Relaxed structures: P21/c MoO2(100) on P-4m2 CdZnTe2(100) [zincblende (110)]

4 cells of MoO2(100) on 4 of CdZnTe2(100), with [011] along [011]; the film is strained by +4.3% and −1.2% in the plane and −1.0% along its normal. The learned potential PET-MAD placed the film on the substrate, for up to three pairs of terminations. DFT then relaxed up to 6 Å on each side of the interface, with the rest of the substrate held and the rest of the film rigid, and the same atoms of each slab alone.

The interface (20 Cd, 48 Mo, 96 O, 40 Te and 20 Zn atoms), relaxed in r2SCAN+rVV10:
224
Lattice="4.4305 6.3806 0 -13.2915 6.3806 0 0 0 50.4" pbc="T T F"
Te -6.65 4.465 7.629
Te -2.219 4.465 7.629
Te 2.211 4.465 7.629
Te -6.65 10.846 7.629
Cd -8.865 5.92 8.348
Cd -4.434 5.92 8.348
Cd -0.004 5.92 8.348
Cd -8.865 12.3 8.348
Zn -6.648 3.23 9.935
Zn -2.218 3.23 9.935
Zn 2.213 3.23 9.935
Zn -6.648 9.61 9.935
Te -0.003 1.747 9.994
Te -8.864 8.128 9.994
Te -4.434 8.128 9.994
Te -0.003 8.128 9.994
Cd 0 0 12.198
Te -6.646 4.653 12.198
Te -2.215 4.653 12.198
Te 2.215 4.653 12.198
Cd -8.861 6.381 12.198
Cd -4.431 6.381 12.198
Cd 0 6.381 12.198
Te -6.646 11.034 12.198
Te 0 1.727 14.414
Zn -6.646 3.19 14.414
Zn -2.215 3.19 14.414
Zn 2.215 3.19 14.414
Te -8.861 8.108 14.414
Te -4.431 8.108 14.414
Te 0 8.108 14.414
Zn -6.646 9.571 14.414
Cd 0 0 16.629
Te -6.646 4.653 16.629
Te -2.215 4.653 16.629
Te 2.215 4.653 16.629
Cd -8.861 6.381 16.629
Cd -4.431 6.381 16.629
Cd 0 6.381 16.629
Te -6.646 11.034 16.629
Te 0 1.727 18.844
Zn -6.646 3.19 18.844
Zn -2.215 3.19 18.844
Zn 2.215 3.19 18.844
Te -8.861 8.108 18.844
Te -4.431 8.108 18.844
Te 0 8.108 18.844
Zn -6.646 9.571 18.844
Cd 0 0 21.059
Te -6.646 4.653 21.059
Te -2.215 4.653 21.059
Te 2.215 4.653 21.059
Cd -8.861 6.381 21.059
Cd -4.431 6.381 21.059
Cd 0 6.381 21.059
Te -6.646 11.034 21.059
Te -4.468 8.111 23.248
Te -0.031 8.181 23.22
Zn -10.981 9.477 23.184
Te 0.071 1.673 23.321
Zn -2.143 3.128 23.255
Zn -6.712 3.237 23.327
Zn -6.638 9.638 23.271
Te -8.753 8.062 23.355
Te 2.254 4.814 25.187
Cd -4.52 6.13 25.215
Cd -0.087 6.322 25.264
Te -6.462 11.313 25.383
Te -2.234 4.585 25.461
Cd 0.034 0.103 25.732
Te -6.691 4.452 25.697
Cd -8.605 6.551 25.817
Zn -6.222 9.291 26.976
Zn 2.082 3.158 27.122
Te -4.32 7.637 27.536
Te -8.741 8.787 27.564
Te 0.34 7.626 27.709
Zn -1.926 8.91 27.699
Te -0.119 1.985 27.809
Zn -2.454 3.344 27.816
O -5.915 3.129 29.548
O -2.971 3.98 29.605
O -0.226 4.672 29.675
O 2.488 5.576 29.716
O -12.439 6.013 29.792
O -6.912 7.63 29.813
O -9.832 7.137 29.866
O -4.302 8.999 29.987
Mo -0.561 0.651 30.422
Mo -4.027 2.399 30.413
Mo 1.597 4.159 30.422
Mo -5.07 7.356 30.441
Mo -8.413 8.492 30.447
Mo -1.709 5.418 30.473
Mo -10.675 5.647 30.526
Mo -7.306 3.886 30.598
O -2.247 1.68 30.909
O 0.591 2.243 30.95
O -3.313 6.542 30.893
O -9.976 9.698 30.948
O -7.165 10.134 30.911
O -8.847 4.984 30.982
O -6.045 5.462 30.979
O -0.569 7.085 30.952
O -4.627 3.337 32
O -1.904 4.393 32.045
O 0.903 4.926 32.04
O 3.605 5.998 32.083
O -11.328 6.437 32.125
O -8.594 7.575 32.144
O -5.767 8.05 32.125
O -2.99 9.201 32.143
Mo 0.418 1.176 32.602
Mo -2.884 2.6 32.564
Mo 2.7 4.247 32.6
Mo -6.163 4.387 32.64
Mo -0.661 5.951 32.617
Mo -3.96 7.396 32.628
Mo -7.331 9.107 32.6
Mo -9.51 5.808 32.678
O -4.755 5.748 33.324
O 0.737 7.336 33.302
O -11.435 8.934 33.324
O -5.888 10.497 33.337
O -1.046 2.244 33.357
O -7.652 5.425 33.401
O -2.116 7.029 33.38
O -8.752 10.215 33.373
O -5.906 3.389 34.442
O -3.051 3.677 34.356
O -0.392 4.985 34.428
O 2.485 5.277 34.386
O -12.589 6.598 34.438
O -9.715 6.854 34.416
O -7.047 8.18 34.444
O -4.16 8.454 34.386
Mo -1.187 3.29 35.156
Mo -4.488 4.795 35.156
Mo 1.05 6.391 35.156
Mo -7.833 6.481 35.156
Mo -11.134 7.986 35.156
Mo -2.295 8.076 35.156
Mo -5.596 9.581 35.156
Mo -8.941 11.266 35.156
O -2.109 1.522 35.705
O 0.596 2.641 35.704
O -8.755 4.712 35.705
O -6.05 5.831 35.704
O -3.217 6.307 35.705
O -0.512 7.426 35.704
O -9.862 9.498 35.705
O -7.158 10.617 35.704
O -4.68 3.681 36.793
O -1.852 4.152 36.794
O 0.858 5.276 36.793
O 3.686 5.747 36.794
O -11.326 6.871 36.793
O -8.498 7.342 36.794
O -5.788 8.466 36.793
O -2.96 8.937 36.794
Mo -0.067 3.511 37.339
Mo -3.41 5.195 37.339
Mo -6.713 6.701 37.339
Mo 2.128 6.79 37.339
Mo -1.175 8.297 37.339
Mo -10.056 8.385 37.339
Mo -4.518 9.98 37.339
Mo -7.821 11.487 37.339
O -0.866 1.814 38.086
O 1.796 3.117 38.139
O -7.512 5.004 38.086
O -4.85 6.308 38.139
O -1.974 6.599 38.086
O 0.688 7.903 38.139
O -8.62 9.79 38.086
O -5.958 11.093 38.139
O -5.782 2.974 39.121
O -0.243 4.569 39.121
O -12.427 6.164 39.121
O -6.889 7.759 39.121
O -3.112 4.234 39.186
O 2.427 5.829 39.186
O -9.757 7.424 39.186
O -4.219 9.019 39.186
Mo -0.589 0.826 39.896
Mo -3.938 2.591 39.883
Mo -7.235 4.016 39.896
Mo 1.601 4.186 39.883
Mo -1.697 5.611 39.896
Mo -10.583 5.781 39.883
Mo -5.045 7.377 39.883
Mo -8.343 8.802 39.896
O -2.151 1.891 40.439
O 0.651 2.41 40.422
O -8.797 5.082 40.439
O -5.994 5.6 40.422
O -3.258 6.677 40.439
O -0.456 7.195 40.422
O -9.904 9.867 40.439
O -7.102 10.385 40.422
O -4.547 3.492 41.59
O -1.806 4.543 41.582
O 0.991 5.088 41.59
O 3.732 6.138 41.582
O -11.193 6.683 41.59
O -8.452 7.733 41.582
O -5.655 8.278 41.59
O -2.914 9.329 41.582
Mo 0.491 1.423 42.028
Mo -6.155 4.613 42.028
Mo -0.617 6.208 42.028
Mo -7.263 9.398 42.028
Mo -2.789 2.654 42.059
Mo 2.75 4.249 42.059
Mo -9.434 5.844 42.059
Mo -3.896 7.439 42.059
O 1.804 2.788 42.719
O -4.842 5.978 42.719
O 0.696 7.574 42.719
O -5.95 10.764 42.719
O -1.019 2.183 42.811
O -7.664 5.373 42.811
O -2.126 6.968 42.811
O -8.772 10.158 42.811

The strained slab of P21/c MoO2(100) alone (48 Mo and 96 O atoms), relaxed in r2SCAN+rVV10:
144
Lattice="4.4305 6.3806 0 -13.2915 6.3806 0 0 0 26.88" pbc="T T F"
O -5.748 3.025 6.895
O -0.21 4.62 6.895
O -12.394 6.215 6.895
O -6.855 7.811 6.895
O -3.047 4.039 6.984
O 2.491 5.634 6.984
O -9.693 7.23 6.984
O -4.155 8.825 6.984
Mo -0.56 0.63 7.697
Mo -3.935 2.57 7.652
Mo -7.206 3.82 7.697
Mo 1.603 4.165 7.652
Mo -1.668 5.415 7.697
Mo -10.581 5.761 7.652
Mo -5.042 7.356 7.652
Mo -8.314 8.605 7.697
O -2.183 1.749 8.11
O 0.608 2.272 8.116
O -8.829 4.939 8.11
O -6.037 5.461 8.116
O -3.291 6.535 8.11
O -0.499 7.057 8.116
O -9.936 9.725 8.11
O -7.145 10.247 8.116
O -4.597 3.333 9.261
O -1.858 4.417 9.292
O 0.941 4.928 9.261
O 3.68 6.012 9.292
O -11.243 6.523 9.261
O -8.504 7.607 9.292
O -5.705 8.118 9.261
O -2.966 9.202 9.292
Mo 0.493 1.205 9.807
Mo -2.809 2.633 9.814
Mo 2.729 4.229 9.814
Mo -6.153 4.395 9.807
Mo -9.455 5.824 9.814
Mo -0.615 5.99 9.807
Mo -3.917 7.419 9.814
Mo -7.261 9.181 9.807
O -4.748 5.767 10.509
O 0.79 7.362 10.509
O -11.394 8.957 10.509
O -5.856 10.553 10.509
O -0.976 2.257 10.569
O -7.621 5.448 10.569
O -2.083 7.043 10.569
O -8.729 10.233 10.569
O -5.881 3.421 11.624
O -3.011 3.698 11.57
O -0.343 5.016 11.624
O 2.527 5.293 11.57
O -12.527 6.611 11.624
O -9.657 6.888 11.571
O -6.989 8.206 11.624
O -4.118 8.484 11.57
Mo -1.143 3.314 12.348
Mo -4.444 4.819 12.347
Mo 1.094 6.415 12.347
Mo -7.789 6.505 12.348
Mo -11.09 8.01 12.347
Mo -2.251 8.1 12.348
Mo -5.552 9.605 12.347
Mo -8.896 11.29 12.348
O -2.065 1.546 12.896
O 0.64 2.665 12.895
O -8.71 4.736 12.896
O -6.006 5.855 12.895
O -3.172 6.331 12.896
O -0.468 7.45 12.895
O -9.818 9.522 12.896
O -7.113 10.641 12.895
O -4.636 3.705 13.984
O -1.808 4.176 13.985
O 0.902 5.3 13.984
O 3.73 5.771 13.985
O -11.282 6.895 13.984
O -8.454 7.366 13.985
O -5.744 8.49 13.984
O -2.916 8.961 13.985
Mo -0.023 3.535 14.53
Mo -3.366 5.219 14.53
Mo -6.669 6.725 14.53
Mo 2.173 6.814 14.53
Mo -1.131 8.321 14.53
Mo -10.011 8.409 14.53
Mo -4.473 10.005 14.53
Mo -7.777 11.511 14.53
O -0.822 1.838 15.277
O 1.84 3.141 15.33
O -7.468 5.028 15.277
O -4.806 6.332 15.33
O -1.93 6.623 15.277
O 0.733 7.927 15.33
O -8.575 9.814 15.277
O -5.913 11.117 15.33
O -5.737 2.998 16.312
O -0.199 4.593 16.312
O -12.383 6.188 16.312
O -6.845 7.783 16.312
O -3.067 4.258 16.377
O 2.471 5.853 16.377
O -9.713 7.448 16.377
O -4.175 9.043 16.377
Mo -0.545 0.85 17.087
Mo -3.893 2.615 17.074
Mo -7.191 4.04 17.087
Mo 1.645 4.21 17.074
Mo -1.653 5.635 17.087
Mo -10.539 5.806 17.074
Mo -5.001 7.401 17.074
Mo -8.298 8.826 17.087
O -2.107 1.915 17.63
O 0.696 2.434 17.613
O -8.752 5.106 17.63
O -5.95 5.624 17.613
O -3.214 6.701 17.63
O -0.412 7.219 17.613
O -9.86 9.891 17.63
O -7.058 10.409 17.613
O -4.503 3.516 18.781
O -1.762 4.567 18.773
O 1.036 5.112 18.781
O 3.776 6.162 18.773
O -11.148 6.707 18.781
O -8.408 7.757 18.773
O -5.61 8.302 18.781
O -2.87 9.353 18.773
Mo 0.535 1.447 19.219
Mo -2.744 2.678 19.25
Mo 2.794 4.273 19.25
Mo -6.111 4.637 19.219
Mo -9.39 5.868 19.25
Mo -0.572 6.232 19.219
Mo -3.852 7.463 19.25
Mo -7.218 9.422 19.219
O 1.848 2.812 19.91
O -4.798 6.002 19.91
O 0.74 7.598 19.91
O -5.906 10.788 19.91
O -0.974 2.207 20.002
O -7.62 5.397 20.002
O -2.082 6.992 20.002
O -8.728 10.182 20.002

The interface (20 Cd, 48 Mo, 96 O, 40 Te and 20 Zn atoms), relaxed in r2SCAN+rVV10:
224
Lattice="4.4305 6.3806 0 -13.2915 6.3806 0 0 0 50.4" pbc="T T F"
Te -0.002 1.645 7.507
Te -8.863 8.025 7.507
Te -4.432 8.025 7.507
Te -0.002 8.025 7.507
Zn -2.219 2.778 8.296
Zn -11.079 9.159 8.296
Zn -6.649 9.159 8.296
Zn -2.219 9.159 8.296
Cd 0.002 0.088 9.851
Cd -8.86 6.468 9.851
Cd -4.429 6.468 9.851
Cd 0.001 6.468 9.851
Te -6.646 4.718 10.02
Te -2.216 4.718 10.02
Te 2.215 4.718 10.02
Te -6.646 11.098 10.02
Te 0 1.727 12.176
Zn -6.646 3.19 12.176
Zn -2.215 3.19 12.176
Zn 2.215 3.19 12.176
Te -8.861 8.108 12.176
Te -4.431 8.108 12.176
Te 0 8.108 12.176
Zn -6.646 9.571 12.176
Cd 0 0 14.391
Te -6.646 4.653 14.391
Te -2.215 4.653 14.391
Te 2.215 4.653 14.391
Cd -8.861 6.381 14.391
Cd -4.431 6.381 14.391
Cd 0 6.381 14.391
Te -6.646 11.034 14.391
Te 0 1.727 16.606
Zn -6.646 3.19 16.606
Zn -2.215 3.19 16.606
Zn 2.215 3.19 16.606
Te -8.861 8.108 16.606
Te -4.431 8.108 16.606
Te 0 8.108 16.606
Zn -6.646 9.571 16.606
Cd 0 0 18.821
Te -6.646 4.653 18.821
Te -2.215 4.653 18.821
Te 2.215 4.653 18.821
Cd -8.861 6.381 18.821
Cd -4.431 6.381 18.821
Cd 0 6.381 18.821
Te -6.646 11.034 18.821
Te 0 1.727 21.037
Zn -6.646 3.19 21.037
Zn -2.215 3.19 21.037
Zn 2.215 3.19 21.037
Te -8.861 8.108 21.037
Te -4.431 8.108 21.037
Te 0 8.108 21.037
Zn -6.646 9.571 21.037
Te 2.146 4.642 23.235
Cd -8.795 6.301 23.202
Cd -4.304 6.314 23.189
Te -6.699 11.122 23.174
Te -6.552 4.64 23.262
Te -2.075 4.649 23.277
Cd 4.322 6.425 23.293
Cd 0.026 6.54 23.366
Te -4.359 8.255 25.221
Zn -11.122 9.321 25.245
Zn -6.637 9.57 25.275
Te -8.82 8.04 25.388
Zn -6.612 3.343 25.617
Zn -2.074 3.36 25.637
Te 0.129 8.33 25.596
Te -0.065 1.556 25.664
Cd 0.458 6.074 27.165
Cd -4.625 6.491 27.271
Te 2.321 4.132 27.528
Te -2.152 5.276 27.474
Cd -8.65 12.096 27.484
Cd -9.097 6.465 27.671
Te -6.368 10.569 27.686
Te -6.789 4.86 27.755
O -12.57 6.101 29.675
O -6.962 7.61 29.723
O -4.244 8.491 29.737
O -0.313 4.232 29.845
O -9.733 6.987 29.753
O -1.428 8.974 29.833
O -3.244 3.726 29.899
O 2.302 5.577 30.001
Mo -7.285 3.588 30.464
Mo 1.524 3.95 30.487
Mo -1.818 5.09 30.486
Mo -10.725 5.4 30.475
Mo -5.137 7.082 30.489
Mo -8.424 8.384 30.543
Mo -0.7 0.474 30.642
Mo -4.082 2.243 30.559
O -0.581 6.72 30.944
O -2.268 1.563 31.024
O 0.534 2.058 31.041
O -8.948 4.654 30.956
O -6.129 5.191 30.972
O -3.398 6.266 30.998
O -10.014 9.526 30.952
O -7.262 10.046 30.997
O -11.336 6.294 32.075
O -8.613 7.364 32.117
O -5.815 7.875 32.094
O -3.109 8.955 32.121
O -4.746 3.019 32.163
O -2.004 4.16 32.17
O 0.82 4.649 32.159
O 3.588 5.792 32.192
Mo -6.293 4.126 32.642
Mo -9.583 5.562 32.624
Mo -0.745 5.694 32.639
Mo 0.419 0.975 32.695
Mo -2.927 2.393 32.717
Mo 2.626 3.991 32.677
Mo -4.018 7.192 32.651
Mo -7.366 8.924 32.669
O -7.745 5.207 33.405
O -4.858 5.505 33.367
O -2.173 6.798 33.417
O 0.692 7.085 33.381
O -11.465 8.722 33.376
O -8.823 9.999 33.429
O -5.967 10.299 33.355
O -1.074 2.01 33.45
O 2.424 5.04 34.437
O -9.76 6.636 34.413
O -4.224 8.237 34.431
O -6.01 3.179 34.482
O -3.128 3.441 34.457
O -0.465 4.765 34.488
O -12.618 6.356 34.496
O -7.102 7.953 34.483
Mo -1.25 3.064 35.205
Mo -4.551 4.569 35.205
Mo 0.988 6.164 35.205
Mo -7.895 6.254 35.205
Mo -11.196 7.759 35.205
Mo -2.357 7.849 35.205
Mo -5.658 9.355 35.205
Mo -9.003 11.04 35.205
O -2.171 1.296 35.753
O 0.533 2.414 35.752
O -8.817 4.486 35.753
O -6.112 5.605 35.752
O -3.279 6.081 35.753
O -0.574 7.2 35.752
O -9.925 9.271 35.753
O -7.22 10.39 35.752
O -4.742 3.455 36.841
O -1.914 3.925 36.843
O 0.796 5.05 36.841
O 3.624 5.52 36.843
O -11.388 6.645 36.841
O -8.56 7.115 36.843
O -5.85 8.24 36.841
O -3.022 8.711 36.843
Mo -0.13 3.285 37.387
Mo -3.472 4.969 37.388
Mo -6.775 6.475 37.387
Mo 2.066 6.564 37.388
Mo -1.237 8.07 37.387
Mo -10.118 8.159 37.388
Mo -4.58 9.754 37.388
Mo -7.883 11.261 37.387
O -0.928 1.588 38.134
O -7.574 4.778 38.134
O -2.036 6.373 38.134
O -8.682 9.563 38.134
O 1.734 2.891 38.187
O -4.912 6.081 38.187
O 0.626 7.676 38.187
O -6.02 10.867 38.187
O -3.174 4.007 39.234
O -0.306 4.342 39.169
O 2.365 5.603 39.234
O -9.819 7.198 39.234
O -6.951 7.533 39.169
O -4.281 8.793 39.234
O -1.413 9.128 39.169
O -8.059 12.318 39.169
Mo -0.651 0.6 39.944
Mo -4 2.365 39.931
Mo -7.297 3.79 39.944
Mo 1.538 3.96 39.931
Mo -1.759 5.385 39.944
Mo -10.646 5.555 39.931
Mo -5.107 7.15 39.931
Mo -8.405 8.575 39.944
O -2.213 1.665 40.488
O 0.589 2.183 40.47
O -8.859 4.855 40.488
O -6.057 5.374 40.47
O -3.321 6.45 40.488
O -0.518 6.969 40.47
O -9.966 9.641 40.488
O -7.164 10.159 40.47
O -4.609 3.266 41.638
O -1.868 4.317 41.63
O 0.929 4.861 41.638
O 3.67 5.912 41.63
O -11.255 6.456 41.638
O -8.514 7.507 41.63
O -5.717 8.051 41.638
O -2.976 9.102 41.63
Mo 0.429 1.196 42.077
Mo -2.851 2.428 42.107
Mo 2.687 4.023 42.107
Mo -6.217 4.387 42.077
Mo -9.497 5.618 42.107
Mo -0.679 5.982 42.077
Mo -3.958 7.213 42.107
Mo -7.325 9.172 42.077
O 1.741 2.562 42.767
O -4.904 5.752 42.767
O 0.634 7.347 42.767
O -6.012 10.538 42.767
O -1.081 1.956 42.86
O -7.727 5.147 42.86
O -2.188 6.742 42.86
O -8.834 9.932 42.86
